Relaxed structures from a DFT study of the reaction MoO2Br2* → MoOBr2* + O* on Mo(110) precovered with 6.2 O per nm²

They can include metastable forms and reference structures, such as a clean host or a free molecule. Learned potentials proposed many of the starting structures, and made any amorphous part.

A slab (Mo64O7), relaxed in rev-vdW-DF2 with the first 32 atoms held:
71
Lattice="10.9074 0 0 -3.6358 10.2836 0 0 0 22.5" pbc="T T F"
Mo 0 0 6
Mo 2.727 0 6
Mo 5.454 0 6
Mo 8.181 0 6
Mo -0.909 2.571 6
Mo 1.818 2.571 6
Mo 4.545 2.571 6
Mo 7.272 2.571 6
Mo -1.818 5.142 6
Mo 0.909 5.142 6
Mo 3.636 5.142 6
Mo 6.363 5.142 6
Mo -2.727 7.713 6
Mo 0 7.713 6
Mo 2.727 7.713 6
Mo 5.454 7.713 6
Mo 0.909 1.285 8.226
Mo 3.636 1.285 8.226
Mo 6.363 1.285 8.226
Mo 9.089 1.285 8.226
Mo 0 3.856 8.226
Mo 2.727 3.856 8.226
Mo 5.454 3.856 8.226
Mo 8.181 3.856 8.226
Mo -0.909 6.427 8.226
Mo 1.818 6.427 8.226
Mo 4.545 6.427 8.226
Mo 7.272 6.427 8.226
Mo -1.818 8.998 8.226
Mo 0.909 8.998 8.226
Mo 3.636 8.998 8.226
Mo 6.363 8.998 8.226
Mo 1.82 2.587 10.444
Mo 7.246 2.58 10.434
Mo 3.637 5.15 10.418
Mo 2.705 0.026 10.462
Mo 5.429 0.014 10.459
Mo 8.152 0.024 10.459
Mo -0.904 2.577 10.5
Mo 4.535 2.588 10.469
Mo 0.903 5.137 10.466
Mo 6.357 5.132 10.459
Mo 9.077 5.136 10.457
Mo -0.007 7.713 10.473
Mo 2.711 7.709 10.498
Mo 5.437 7.72 10.497
Mo 8.176 7.709 10.502
Mo 7.269 10.281 10.472
Mo 3.657 1.202 12.578
Mo 6.313 1.318 12.636
Mo 8.936 1.344 12.564
Mo 0.027 3.856 12.614
Mo 2.742 3.891 12.639
Mo 5.466 3.889 12.581
Mo 8.181 3.957 12.681
Mo -0.848 6.412 12.746
Mo 1.909 6.41 12.693
Mo 4.608 6.409 12.703
Mo 7.288 6.484 12.668
Mo -1.88 8.998 12.68
Mo 0.726 9.022 12.67
Mo 3.523 9.088 12.674
Mo 6.16 9.119 12.719
Mo 0.834 1.248 12.79
O 1.436 2.869 13.815
O 3.262 7.483 13.826
O -1.289 4.72 13.881
O -2.222 7.376 13.872
O 0.573 7.408 13.869
O 5.942 7.42 13.854
O -3.265 9.938 13.881
